Relaxed structures from a DFT study of S substituting for Co at the coincidence interface of B20 CoSi(001) with two sheets of graphene

They can include metastable forms and reference structures, such as a clean host or a free molecule. Learned potentials proposed many of the starting structures, and made any amorphous part.

A periodic cell (Co63SSi64), relaxed in r2SCAN+rVV10:
128
Lattice="0 8.7481 8.7481 8.7481 0 8.7481 8.7481 8.7481 0" pbc="T T T"
Co 4.941 4.894 0.458
S 9.194 9.017 1.088
Co 3.664 2.713 1.357
Co 8.053 7.12 1.375
Co 5.842 3.609 2.646
Co 10.248 7.961 2.633
Co 1.453 3.605 2.651
Si 4.976 5.751 2.689
Co 5.834 7.983 2.657
Si 9.312 10.272 2.927
Si 3.615 3.564 3.506
Co 2.745 5.784 3.548
Co 7.119 5.789 3.55
Co 2.76 1.413 3.559
Si 7.947 7.922 3.581
Co 7.095 10.179 3.565
Co 4.933 0.512 4.83
Co 0.561 4.884 4.827
Co 4.937 4.885 4.83
Co 9.305 4.882 4.838
Co 4.932 9.258 4.836
Si 5.801 2.742 4.875
Si 5.788 7.109 4.888
Si 10.17 7.1 4.896
Co 9.3 9.238 4.873
Si 10.201 11.509 4.921
Co 3.657 2.699 5.734
Co 8.028 2.693 5.733
Si 2.795 4.926 5.688
Si 7.165 4.92 5.699
Co 3.648 7.074 5.744
Co 12.402 7.066 5.744
Si 7.15 9.309 5.72
Si 11.544 9.296 5.705
Co 8.029 11.452 5.742
Co 8.018 7.064 5.755
Co 5.844 3.596 7.016
Co 10.221 3.611 7.013
Co 1.464 7.962 7.021
Co 5.835 7.979 7.024
Co 10.215 7.978 7.026
Co 14.581 7.985 7.009
Co 5.849 12.366 7.021
Co 10.214 12.352 7.028
Si 9.346 14.48 7.049
Si 4.987 5.746 7.056
Si 9.35 5.747 7.066
Si 4.983 10.128 7.059
Si 9.348 10.125 7.075
Si 13.712 10.122 7.054
Co 7.116 1.409 7.919
Si 7.999 3.541 7.885
Co 2.782 5.749 7.89
Co 7.121 5.787 7.928
Co 11.494 5.795 7.929
Si 3.591 7.948 7.893
Si 7.981 7.935 7.889
Si 12.351 7.93 7.88
Co 7.125 10.174 7.926
Co 11.491 10.169 7.928
Si 7.982 12.315 7.882
Si 12.365 12.301 7.878
Co 7.131 14.573 7.942
Co 2.722 10.176 7.959
Si 10.203 2.841 9.227
Co 4.93 4.893 9.207
Co 9.3 4.916 9.209
Si 5.802 7.112 9.244
Si 14.54 7.131 9.249
Co 4.981 9.265 9.189
Co 9.306 9.26 9.207
Co 13.64 9.269 9.199
Si 5.811 11.504 9.248
Si 14.529 11.519 9.232
Co 9.302 13.621 9.214
Si 10.212 15.725 9.187
Si 10.172 7.123 9.252
Si 10.169 11.484 9.252
Co 8.015 2.738 10.11
Si 7.151 4.942 10.069
Si 11.541 4.943 10.074
Co 3.651 7.068 10.1
Co 8.025 7.077 10.114
Co 12.401 7.076 10.12
Si 2.956 9.301 10.113
Si 7.175 9.305 10.072
Si 11.523 9.306 10.074
Si 15.727 9.399 10.088
Co 12.395 11.448 10.111
Co 8.031 11.45 10.115
Si 7.164 13.68 10.073
Si 11.546 13.661 10.073
Si 9.347 5.759 11.438
Co 5.839 7.979 11.387
Co 10.215 7.983 11.395
Si 5 10.138 11.442
Si 9.351 10.124 11.437
Co 10.214 12.349 11.396
Co 14.572 12.362 11.395
Si 9.343 14.474 11.447
Si 13.717 14.5 11.438
Si 13.682 10.136 11.462
Si 7.981 7.938 12.25
Co 7.11 5.8 12.296
Si 12.35 7.934 12.265
Co 7.125 10.171 12.294
Co 11.487 10.165 12.309
Si 7.986 12.309 12.259
Si 12.347 12.313 12.266
Si 16.694 12.353 12.269
Co 11.489 14.543 12.304
Si 12.379 16.666 12.274
Si 10.175 7.111 13.612
Co 9.307 9.251 13.571
Si 10.166 11.48 13.633
Si 14.537 11.5 13.633
Co 13.677 13.636 13.582
Si 14.543 15.863 13.624
Si 7.156 9.301 14.42
Si 11.537 13.678 14.446
Si 15.909 13.685 14.446
Co 8.031 7.065 14.467
Si 11.534 9.305 14.454
Co 12.399 11.443 14.5
Si 9.328 10.084 15.82
Si 13.732 14.505 15.815
Si 12.375 12.32 16.623
Si 16.759 16.725 16.566

A periodic cell (C60Co47SSi48), relaxed in r2SCAN+rVV10 with the first 46 atoms held:
156
Lattice="8.7486 0 0 0 8.7486 0 1.9064 1.4703 21.3063" pbc="T T T"
C 3.593 1.201 15.536
C 2.238 1.596 15.544
C 1.842 2.95 15.548
C 3.99 8.596 15.549
C 5.925 1.786 15.564
C 4.571 2.179 15.555
C 8.259 2.369 15.584
C 6.903 2.764 15.576
C 9.238 3.348 15.565
C 4.177 3.535 15.566
C 2.821 3.928 15.556
C 6.508 4.119 15.555
C 5.155 4.514 15.559
C 8.843 4.702 15.559
C 7.488 5.097 15.554
C 2.426 5.284 15.564
C 9.821 5.679 15.573
C 4.761 5.868 15.554
C 3.407 6.262 15.568
C 7.092 6.451 15.572
C 5.738 6.847 15.556
C 9.427 7.034 15.595
C 8.072 7.43 15.605
C 3.01 7.617 15.573
C 1.655 8.012 15.579
C 5.343 8.201 15.555
C 7.677 8.786 15.586
C 6.32 9.18 15.57
C 10.008 9.366 15.568
C 8.655 9.762 15.577
Co 3.533 2.921 18.769
Co 7.903 2.899 18.754
Si 2.714 5.113 18.761
Si 7.092 5.099 18.757
Co 3.523 7.294 18.759
Co 7.903 7.28 18.751
Si 2.715 9.491 18.763
Si 7.088 9.472 18.757
Si 5.713 2.848 19.347
Si 10.085 2.848 19.347
Si 5.711 7.226 19.334
Si 10.083 7.224 19.342
Co 4.876 5.074 19.565
Co 9.248 5.068 19.566
Co 4.873 9.445 19.571
Co 9.249 9.444 19.57
Co 3.857 0.489 0.403
Co 8.232 0.489 0.404
Si 2.978 2.715 0.353
Si 7.353 2.714 0.354
Co 3.858 4.863 0.402
Co 8.232 4.862 0.403
Si 2.979 7.087 0.354
Si 7.353 7.087 0.354
Co 1.656 1.397 1.688
Co 6.032 1.396 1.683
Si 0.792 3.542 1.732
Si 5.167 3.543 1.727
Co 1.658 5.77 1.686
Co 6.032 5.771 1.684
Si 0.791 7.917 1.728
Si 5.165 7.916 1.728
Si 3.799 1.354 2.533
Si 8.174 1.354 2.536
Si 3.8 5.726 2.533
Si 8.172 5.724 2.533
Co 2.931 3.584 2.584
Co 7.307 3.586 2.58
Co 2.931 7.962 2.581
Co 7.304 7.96 2.582
Co 0.742 7.038 3.848
Si 1.611 0.531 3.904
Si 5.984 0.533 3.899
Co 0.749 2.673 3.865
Co 5.118 2.676 3.851
Si 1.615 4.901 3.905
Si 5.993 4.91 3.9
Co 5.117 7.049 3.857
Co 3.845 0.491 4.749
Si 2.983 2.712 4.72
Si 7.356 2.719 4.706
Si 2.982 7.094 4.702
Si 7.348 7.092 4.707
Co 8.216 0.489 4.753
Co 3.849 4.865 4.751
Co 8.226 4.86 4.765
Co 1.651 1.376 6.049
Co 6.034 1.405 6.017
Co 1.682 5.773 6.032
Co 6.047 5.783 6.031
Si 0.77 7.871 6.042
Si 0.804 3.546 6.101
Si 5.181 3.561 6.066
Si 5.165 7.939 6.104
Si 8.131 1.342 6.898
Si 3.802 1.351 6.906
Co 2.942 3.59 6.899
Co 7.303 3.58 6.903
Si 3.828 5.745 6.867
Si 8.175 5.716 6.904
Co 7.299 7.936 6.909
Co 2.945 7.972 6.915
Co 5.16 2.655 8.148
Si 1.484 9.125 8.142
Co 9.454 2.647 8.205
Co 0.772 7.015 8.202
Co 5.142 7.091 8.215
Si 1.645 4.87 8.437
Si 6.044 4.93 8.427
Si 5.921 9.264 8.387
Si 7.3 2.671 9.028
Co 8.203 4.835 9
Co 3.893 4.935 8.973
Si 2.964 6.945 8.977
Si 7.362 7.01 9.039
Co 8.111 9.225 9.019
Si 3.213 2.905 9.063
S 1.793 1.569 9.896
C 5.86 1.736 12.344
C 5.464 3.09 12.336
C 6.443 4.069 12.313
C 3.715 4.839 12.321
C 2.36 5.234 12.347
C 6.048 5.423 12.281
C 4.694 5.819 12.285
C 8.382 6.008 12.311
C 7.026 6.402 12.287
C 4.299 7.173 12.32
C 6.631 7.757 12.297
C 5.276 8.152 12.315
C 7.215 1.342 12.376
C 4.11 3.484 12.366
C 7.798 3.673 12.369
C 1.383 4.255 12.403
C 8.777 4.652 12.351
C 1.965 6.588 12.354
C 9.361 6.985 12.356
C 2.944 7.569 12.381
C 8.966 8.34 12.413
C 7.611 8.736 12.354
C 4.881 9.506 12.357
C 3.528 1.151 12.457
C 8.194 2.32 12.451
C 3.133 2.508 12.472
C 1.776 2.905 12.514
C 2.549 8.92 12.486
C 1.192 9.315 12.536
C 9.544 1.925 12.555
Co 2.644 4.162 20.847
Co 7.019 4.157 20.845
Si 7.898 6.39 20.848
Co 2.643 8.534 20.846
Co 7.018 8.529 20.844
Si 3.525 2.019 20.855
Si 7.898 2.014 20.851
Si 3.525 6.394 20.851

A periodic cell (C60Co47SSi48), relaxed in r2SCAN+rVV10 with the first 46 atoms held:
156
Lattice="8.7486 0 0 0 8.7486 0 1.9064 1.4703 21.3063" pbc="T T T"
C 3.593 1.201 15.536
C 2.238 1.596 15.544
C 1.842 2.95 15.548
C 3.99 8.596 15.549
C 5.925 1.786 15.564
C 4.571 2.179 15.555
C 8.259 2.369 15.584
C 6.903 2.764 15.576
C 9.238 3.348 15.565
C 4.177 3.535 15.566
C 2.821 3.928 15.556
C 6.508 4.119 15.555
C 5.155 4.514 15.559
C 8.843 4.702 15.559
C 7.488 5.097 15.554
C 2.426 5.284 15.564
C 9.821 5.679 15.573
C 4.761 5.868 15.554
C 3.407 6.262 15.568
C 7.092 6.451 15.572
C 5.738 6.847 15.556
C 9.427 7.034 15.595
C 8.072 7.43 15.605
C 3.01 7.617 15.573
C 1.655 8.012 15.579
C 5.343 8.201 15.555
C 7.677 8.786 15.586
C 6.32 9.18 15.57
C 10.008 9.366 15.568
C 8.655 9.762 15.577
Co 3.533 2.921 18.769
Co 7.903 2.899 18.754
Si 2.714 5.113 18.761
Si 7.092 5.099 18.757
Co 3.523 7.294 18.759
Co 7.903 7.28 18.751
Si 2.715 9.491 18.763
Si 7.088 9.472 18.757
Si 5.713 2.848 19.347
Si 10.085 2.848 19.347
Si 5.711 7.226 19.334
Si 10.083 7.224 19.342
Co 4.876 5.074 19.565
Co 9.248 5.068 19.566
Co 4.873 9.445 19.571
Co 9.249 9.444 19.57
Co 3.855 0.488 0.403
Co 8.229 0.488 0.404
Si 2.976 2.714 0.352
Si 7.35 2.713 0.354
Co 3.855 4.863 0.401
Co 8.229 4.863 0.402
Si 2.976 7.087 0.355
Si 7.35 7.087 0.354
Co 1.654 1.396 1.686
Co 6.028 1.397 1.684
Si 0.787 3.543 1.727
Si 5.161 3.542 1.728
Co 1.651 5.77 1.686
Co 6.028 5.769 1.682
Si 0.788 7.916 1.732
Si 5.162 7.916 1.728
Si 8.167 1.349 2.533
Si 3.795 1.352 2.533
Si 3.794 5.727 2.532
Si 8.169 5.727 2.535
Co 2.926 3.587 2.58
Co 7.299 3.585 2.581
Co 2.927 7.957 2.584
Co 7.302 7.96 2.58
Co 0.737 2.664 3.847
Si 1.609 0.526 3.904
Si 5.986 0.534 3.9
Co 5.11 2.674 3.857
Si 1.605 4.905 3.902
Si 5.977 4.906 3.898
Co 0.743 7.046 3.864
Co 5.112 7.049 3.851
Si 2.975 2.718 4.702
Si 7.341 2.716 4.706
Co 3.838 4.865 4.748
Si 2.976 7.085 4.721
Si 7.349 7.092 4.705
Co 3.842 0.488 4.751
Co 8.22 0.484 4.763
Co 8.209 4.862 4.751
Co 1.675 1.397 6.031
Co 6.038 1.407 6.029
Si 0.762 3.495 6.04
Co 1.643 5.749 6.048
Co 6.025 5.779 6.018
Si 5.157 3.563 6.102
Si 0.796 7.919 6.1
Si 5.172 7.933 6.068
Si 8.166 1.339 6.902
Si 3.82 1.368 6.865
Co 2.937 3.596 6.915
Co 7.29 3.561 6.905
Si 3.792 5.723 6.908
Si 8.124 5.715 6.894
Co 2.933 7.961 6.904
Co 7.294 7.95 6.902
Si 1.478 4.749 8.139
Co 0.763 2.637 8.199
Co 5.133 2.715 8.213
Co 5.144 7.027 8.152
Co 9.445 7.023 8.203
Si 5.915 4.889 8.389
Si 1.634 9.243 8.438
Si 6.032 9.301 8.417
Si 2.956 2.567 8.973
Si 7.354 2.635 9.031
Co 8.111 4.847 9.01
Si 7.287 7.035 9.026
Co 8.185 9.204 8.997
Co 3.885 9.307 8.97
Si 3.197 7.278 9.079
S 1.757 5.941 9.901
C 3.561 1.195 12.32
C 7.25 1.386 12.29
C 5.894 1.78 12.27
C 9.583 1.969 12.349
C 8.229 2.364 12.327
C 5.499 3.135 12.3
C 7.834 3.719 12.337
C 6.478 4.114 12.322
C 6.082 5.467 12.346
C 6.665 7.8 12.323
C 5.31 8.194 12.312
C 7.645 8.779 12.322
C 4.916 9.549 12.28
C 3.167 2.551 12.355
C 1.813 2.948 12.39
C 4.145 3.53 12.362
C 8.813 4.697 12.425
C 4.728 5.862 12.394
C 8.416 6.053 12.441
C 7.062 6.446 12.362
C 4.333 7.216 12.397
C 8.999 8.384 12.401
C 2.583 8.966 12.39
C 1.23 9.363 12.378
C 1.419 4.3 12.481
C 3.75 4.883 12.451
C 9.394 7.032 12.508
C 2.978 7.612 12.471
C 2.399 5.277 12.561
C 2.002 6.637 12.577
Co 2.642 4.161 20.846
Co 7.017 4.156 20.845
Si 7.896 6.389 20.847
Co 2.641 8.534 20.846
Co 7.016 8.529 20.844
Si 3.522 2.018 20.855
Si 7.896 2.014 20.85
Si 3.523 6.394 20.85

A periodic cell (C60Co47SSi48), relaxed in r2SCAN+rVV10 with the first 46 atoms held:
156
Lattice="8.7486 0 0 0 8.7486 0 1.9064 1.4703 21.3063" pbc="T T T"
C 3.593 1.201 15.536
C 2.238 1.596 15.544
C 1.842 2.95 15.548
C 3.99 8.596 15.549
C 5.925 1.786 15.564
C 4.571 2.179 15.555
C 8.259 2.369 15.584
C 6.903 2.764 15.576
C 9.238 3.348 15.565
C 4.177 3.535 15.566
C 2.821 3.928 15.556
C 6.508 4.119 15.555
C 5.155 4.514 15.559
C 8.843 4.702 15.559
C 7.488 5.097 15.554
C 2.426 5.284 15.564
C 9.821 5.679 15.573
C 4.761 5.868 15.554
C 3.407 6.262 15.568
C 7.092 6.451 15.572
C 5.738 6.847 15.556
C 9.427 7.034 15.595
C 8.072 7.43 15.605
C 3.01 7.617 15.573
C 1.655 8.012 15.579
C 5.343 8.201 15.555
C 7.677 8.786 15.586
C 6.32 9.18 15.57
C 10.008 9.366 15.568
C 8.655 9.762 15.577
Co 3.533 2.921 18.769
Co 7.903 2.899 18.754
Si 2.714 5.113 18.761
Si 7.092 5.099 18.757
Co 3.523 7.294 18.759
Co 7.903 7.28 18.751
Si 2.715 9.491 18.763
Si 7.088 9.472 18.757
Si 5.713 2.848 19.347
Si 10.085 2.848 19.347
Si 5.711 7.226 19.334
Si 10.083 7.224 19.342
Co 4.876 5.074 19.565
Co 9.248 5.068 19.566
Co 4.873 9.445 19.571
Co 9.249 9.444 19.57
Co 3.853 0.49 0.406
Co 8.227 0.49 0.405
Si 2.974 2.717 0.355
Si 7.348 2.715 0.355
Co 3.852 4.865 0.404
Co 8.227 4.865 0.403
Si 2.974 7.089 0.357
Si 7.348 7.088 0.356
Co 1.652 1.402 1.689
Co 6.023 1.399 1.686
Si 0.784 3.546 1.734
Si 5.156 3.543 1.731
Co 1.649 5.773 1.688
Co 6.022 5.771 1.685
Si 0.785 7.919 1.733
Si 5.157 7.917 1.731
Si 3.791 1.354 2.539
Si 8.165 1.358 2.534
Si 3.788 5.729 2.537
Si 8.166 5.73 2.534
Co 2.921 3.591 2.589
Co 7.295 3.59 2.582
Co 2.922 7.963 2.587
Co 7.295 7.962 2.581
Si 1.606 0.537 3.902
Si 5.974 0.533 3.905
Co 0.732 2.679 3.864
Co 5.105 2.674 3.86
Si 1.599 4.91 3.916
Si 5.968 4.907 3.901
Co 0.738 7.049 3.862
Co 5.1 7.052 3.858
Co 8.213 0.492 4.742
Si 2.97 2.729 4.718
Si 7.341 2.723 4.706
Si 2.963 7.092 4.722
Si 7.346 7.091 4.703
Co 3.834 0.491 4.775
Co 3.826 4.867 4.764
Co 8.202 4.869 4.754
Co 1.694 1.405 6.03
Co 6.027 1.41 6.033
Co 6.01 5.782 6.014
Si 5.144 3.544 6.089
Si 0.782 3.565 6.095
Co 1.648 5.773 6.063
Si 0.795 7.936 6.085
Si 5.152 7.924 6.096
Si 8.161 1.343 6.854
Si 3.814 1.355 6.929
Co 2.909 3.58 6.936
Co 7.288 3.613 6.911
Si 3.794 5.729 6.905
Si 8.142 5.723 6.916
Co 2.934 7.95 6.914
Co 7.284 7.959 6.863
Co 0.82 2.552 8.111
Co 5.209 2.687 8.223
Co 0.734 7.043 8.169
Co 5.172 7.021 8.216
Si 5.961 4.895 8.295
Si 6.014 9.24 8.421
Si 1.625 4.974 8.45
Si 1.676 9.219 8.457
Co 8.219 9.208 8.939
Si 3.062 2.636 9.032
Si 7.395 2.57 8.963
Co 3.797 4.853 9.017
Si 7.367 7.115 8.999
Co 3.853 9.221 9.031
Si 2.994 7.044 9.051
S 9.102 3.81 9.845
C 3.645 1.167 12.295
C 7.334 1.358 12.342
C 5.98 1.752 12.302
C 5.584 3.105 12.322
C 4.23 3.499 12.318
C 3.832 4.854 12.309
C 6.166 5.437 12.336
C 4.812 5.833 12.284
C 7.145 6.416 12.348
C 2.082 6.603 12.35
C 4.418 7.187 12.273
C 3.062 7.581 12.293
C 6.75 7.771 12.288
C 5.396 8.165 12.257
C 9.083 8.354 12.327
C 7.729 8.751 12.31
C 2.667 8.937 12.308
C 1.313 9.335 12.348
C 5.002 9.521 12.255
C 9.668 1.938 12.434
C 3.249 2.522 12.356
C 6.563 4.084 12.39
C 2.476 5.248 12.387
C 8.499 6.021 12.427
C 9.477 6.999 12.363
C 8.311 2.335 12.45
C 1.898 2.917 12.456
C 7.914 3.69 12.501
C 1.503 4.274 12.501
C 8.894 4.67 12.533
Co 2.64 4.163 20.848
Co 7.015 4.157 20.846
Si 7.894 6.39 20.849
Co 2.639 8.535 20.848
Co 7.014 8.53 20.846
Si 3.521 2.02 20.856
Si 7.894 2.014 20.852
Si 3.522 6.395 20.852

A periodic cell (C60Co47SSi48), relaxed in r2SCAN+rVV10 with the first 46 atoms held:
156
Lattice="8.7486 0 0 0 8.7486 0 1.9064 1.4703 21.3063" pbc="T T T"
C 3.593 1.201 15.536
C 2.238 1.596 15.544
C 1.842 2.95 15.548
C 3.99 8.596 15.549
C 5.925 1.786 15.564
C 4.571 2.179 15.555
C 8.259 2.369 15.584
C 6.903 2.764 15.576
C 9.238 3.348 15.565
C 4.177 3.535 15.566
C 2.821 3.928 15.556
C 6.508 4.119 15.555
C 5.155 4.514 15.559
C 8.843 4.702 15.559
C 7.488 5.097 15.554
C 2.426 5.284 15.564
C 9.821 5.679 15.573
C 4.761 5.868 15.554
C 3.407 6.262 15.568
C 7.092 6.451 15.572
C 5.738 6.847 15.556
C 9.427 7.034 15.595
C 8.072 7.43 15.605
C 3.01 7.617 15.573
C 1.655 8.012 15.579
C 5.343 8.201 15.555
C 7.677 8.786 15.586
C 6.32 9.18 15.57
C 10.008 9.366 15.568
C 8.655 9.762 15.577
Co 3.533 2.921 18.769
Co 7.903 2.899 18.754
Si 2.714 5.113 18.761
Si 7.092 5.099 18.757
Co 3.523 7.294 18.759
Co 7.903 7.28 18.751
Si 2.715 9.491 18.763
Si 7.088 9.472 18.757
Si 5.713 2.848 19.347
Si 10.085 2.848 19.347
Si 5.711 7.226 19.334
Si 10.083 7.224 19.342
Co 4.876 5.074 19.565
Co 9.248 5.068 19.566
Co 4.873 9.445 19.571
Co 9.249 9.444 19.57
Co 3.86 0.49 0.407
Co 8.234 0.49 0.406
Si 2.981 2.717 0.355
Si 7.355 2.716 0.356
Co 3.86 4.865 0.405
Co 8.235 4.865 0.405
Si 2.982 7.09 0.357
Si 7.355 7.089 0.356
Co 1.662 1.4 1.691
Co 6.035 1.397 1.688
Si 0.797 3.546 1.733
Si 5.169 3.544 1.731
Co 1.664 5.776 1.69
Co 6.035 5.773 1.687
Si 0.797 7.921 1.735
Si 5.169 7.918 1.732
Si 3.803 1.356 2.54
Si 8.18 1.357 2.537
Si 3.805 5.729 2.54
Si 8.18 5.733 2.535
Co 2.936 3.589 2.587
Co 7.309 3.588 2.583
Co 2.935 7.965 2.59
Co 7.309 7.965 2.583
Si 1.618 0.536 3.917
Si 5.986 0.533 3.904
Co 0.756 2.675 3.863
Co 5.118 2.679 3.86
Si 1.625 4.912 3.904
Si 5.992 4.909 3.907
Co 5.123 7.048 3.862
Co 0.751 7.054 3.865
Si 2.983 2.72 4.723
Si 7.366 2.719 4.704
Co 8.232 4.868 4.744
Si 2.992 7.104 4.72
Si 7.361 7.099 4.709
Co 3.847 0.493 4.767
Co 8.222 0.496 4.757
Co 3.854 4.866 4.779
Co 6.035 1.409 6.017
Co 1.721 5.779 6.032
Co 6.051 5.786 6.038
Co 1.672 1.399 6.064
Si 0.82 3.564 6.085
Si 5.178 3.552 6.099
Si 0.807 7.94 6.095
Si 5.17 7.919 6.094
Si 3.822 1.36 6.903
Si 8.168 1.351 6.918
Co 2.96 3.581 6.915
Co 7.308 3.587 6.866
Si 3.842 5.73 6.939
Si 8.186 5.719 6.856
Co 2.937 7.954 6.938
Co 7.316 7.988 6.918
Co 0.852 6.924 8.108
Co 5.204 2.65 8.22
Co 0.764 2.672 8.166
Co 5.243 7.061 8.232
Si 5.994 9.272 8.297
Si 1.663 0.611 8.438
Si 6.044 4.868 8.434
Si 1.709 4.847 8.463
Co 8.255 4.834 8.939
Si 3.024 2.672 9.049
Si 7.401 2.745 9.002
Si 7.437 6.943 8.975
Si 3.093 7.016 9.04
Co 3.834 9.234 9.007
Co 3.878 4.848 9.053
S 9.18 8.188 9.844
C 4.01 3.39 12.249
C 3.613 4.747 12.249
C 3.423 1.056 12.324
C 5.76 1.641 12.303
C 3.03 2.413 12.299
C 1.675 2.807 12.323
C 5.365 2.996 12.26
C 7.697 3.58 12.308
C 6.342 3.976 12.275
C 1.281 4.162 12.313
C 8.676 4.56 12.327
C 2.257 5.143 12.317
C 5.949 5.331 12.281
C 4.594 5.727 12.271
C 4.197 7.08 12.324
C 5.176 8.057 12.329
C 4.78 9.411 12.301
C 7.113 1.246 12.391
C 9.447 1.829 12.411
C 8.092 2.225 12.373
C 8.281 5.914 12.401
C 6.925 6.309 12.363
C 1.863 6.494 12.423
C 2.842 7.474 12.397
C 6.53 7.663 12.389
C 2.445 8.829 12.428
C 9.258 6.889 12.51
C 7.508 8.642 12.482
C 9.842 9.226 12.516
C 8.861 8.247 12.575
Co 2.646 4.163 20.848
Co 7.02 4.157 20.846
Si 7.9 6.391 20.85
Co 2.645 8.536 20.848
Co 7.02 8.53 20.846
Si 3.527 2.02 20.857
Si 7.899 2.015 20.852
Si 3.528 6.396 20.852

A periodic cell (C60Co47SSi48), relaxed in r2SCAN+rVV10 with the first 46 atoms held:
156
Lattice="8.7486 0 0 0 8.7486 0 1.9064 1.4703 21.3063" pbc="T T T"
C 3.593 1.201 15.536
C 2.238 1.596 15.544
C 1.842 2.95 15.548
C 3.99 8.596 15.549
C 5.925 1.786 15.564
C 4.571 2.179 15.555
C 8.259 2.369 15.584
C 6.903 2.764 15.576
C 9.238 3.348 15.565
C 4.177 3.535 15.566
C 2.821 3.928 15.556
C 6.508 4.119 15.555
C 5.155 4.514 15.559
C 8.843 4.702 15.559
C 7.488 5.097 15.554
C 2.426 5.284 15.564
C 9.821 5.679 15.573
C 4.761 5.868 15.554
C 3.407 6.262 15.568
C 7.092 6.451 15.572
C 5.738 6.847 15.556
C 9.427 7.034 15.595
C 8.072 7.43 15.605
C 3.01 7.617 15.573
C 1.655 8.012 15.579
C 5.343 8.201 15.555
C 7.677 8.786 15.586
C 6.32 9.18 15.57
C 10.008 9.366 15.568
C 8.655 9.762 15.577
Co 3.533 2.921 18.769
Co 7.903 2.899 18.754
Si 2.714 5.113 18.761
Si 7.092 5.099 18.757
Co 3.523 7.294 18.759
Co 7.903 7.28 18.751
Si 2.715 9.491 18.763
Si 7.088 9.472 18.757
Si 5.713 2.848 19.347
Si 10.085 2.848 19.347
Si 5.711 7.226 19.334
Si 10.083 7.224 19.342
Co 4.876 5.074 19.565
Co 9.248 5.068 19.566
Co 4.873 9.445 19.571
Co 9.249 9.444 19.57
Co 3.857 0.49 0.409
Co 8.23 0.49 0.409
Si 2.977 2.716 0.357
Si 7.351 2.716 0.36
Co 3.857 4.863 0.41
Co 8.23 4.863 0.408
Si 2.978 7.088 0.359
Si 7.351 7.088 0.359
Co 1.656 1.399 1.695
Co 6.03 1.399 1.693
Si 0.79 3.544 1.739
Si 5.165 3.543 1.74
Co 1.655 5.773 1.692
Co 6.03 5.771 1.693
Si 0.791 7.92 1.737
Si 5.163 7.918 1.736
Si 3.798 1.357 2.542
Si 8.172 1.358 2.544
Si 3.795 5.728 2.545
Si 8.171 5.725 2.542
Co 2.93 3.586 2.59
Co 7.304 3.588 2.594
Co 2.929 7.963 2.592
Co 7.301 7.965 2.589
Si 1.607 0.523 3.923
Si 5.989 0.54 3.917
Co 0.742 2.673 3.873
Co 5.119 2.677 3.877
Si 1.611 4.907 3.912
Si 5.984 4.908 3.92
Co 0.736 7.045 3.862
Co 5.109 7.049 3.865
Si 2.975 2.718 4.718
Si 7.356 2.728 4.735
Si 2.966 7.101 4.731
Si 7.343 7.09 4.704
Co 3.843 0.5 4.764
Co 8.222 0.491 4.759
Co 3.839 4.867 4.771
Co 8.223 4.865 4.775
Co 1.658 1.399 6.049
Co 6.038 5.78 6.047
Co 6.053 1.412 6.055
Si 0.779 3.54 6.113
Si 5.181 3.562 6.119
Co 1.641 5.775 6.059
Si 5.146 7.932 6.079
Si 0.754 7.887 6.16
Si 8.183 1.339 6.912
Si 3.827 1.361 6.903
Co 2.951 3.55 6.894
Si 3.763 5.739 6.901
Si 8.226 5.806 6.904
Co 2.896 7.971 6.924
Co 7.281 7.961 6.877
Co 7.311 3.619 6.961
Co 9.481 2.676 8.246
Co 5.09 7.064 8.168
Co 5.182 2.673 8.253
Si 1.64 4.808 8.319
Si 1.702 0.642 8.386
Si 5.986 4.897 8.438
Si 6.025 9.269 8.431
Si 7.162 7.031 8.909
Si 7.377 2.62 9.04
Co 3.769 4.892 9.001
Co 8.294 5.08 9.01
Si 2.983 7.066 9.04
Co 8.307 9.031 8.971
Co 3.822 9.228 9.003
Si 3.015 2.681 9.053
S 9.301 7.08 9.705
C 5.025 0.915 12.271
C 7.357 1.497 12.334
C 2.295 1.686 12.324
C 9.69 2.081 12.341
C 4.63 2.27 12.269
C 3.274 2.664 12.289
C 6.963 2.853 12.295
C 5.608 3.248 12.267
C 9.296 3.436 12.345
C 7.942 3.832 12.332
C 2.879 4.02 12.313
C 5.214 4.603 12.266
C 3.858 4.999 12.289
C 6.192 5.581 12.314
C 3.462 6.354 12.34
C 5.796 6.935 12.321
C 4.441 7.33 12.306
C 4.044 8.685 12.287
C 2.688 9.08 12.337
C 6.379 9.268 12.324
C 8.712 1.102 12.38
C 1.525 4.416 12.373
C 7.547 5.187 12.371
C 2.109 6.747 12.432
C 6.775 7.913 12.378
C 1.713 8.103 12.436
C 1.131 5.767 12.457
C 8.523 6.163 12.475
C 8.127 7.519 12.478
C 9.106 8.498 12.464
Co 7.018 4.157 20.849
Co 2.641 8.535 20.849
Co 7.017 8.529 20.848
Si 3.524 2.02 20.859
Si 7.897 2.015 20.855
Co 2.642 4.162 20.85
Si 3.524 6.394 20.854
Si 7.897 6.39 20.852
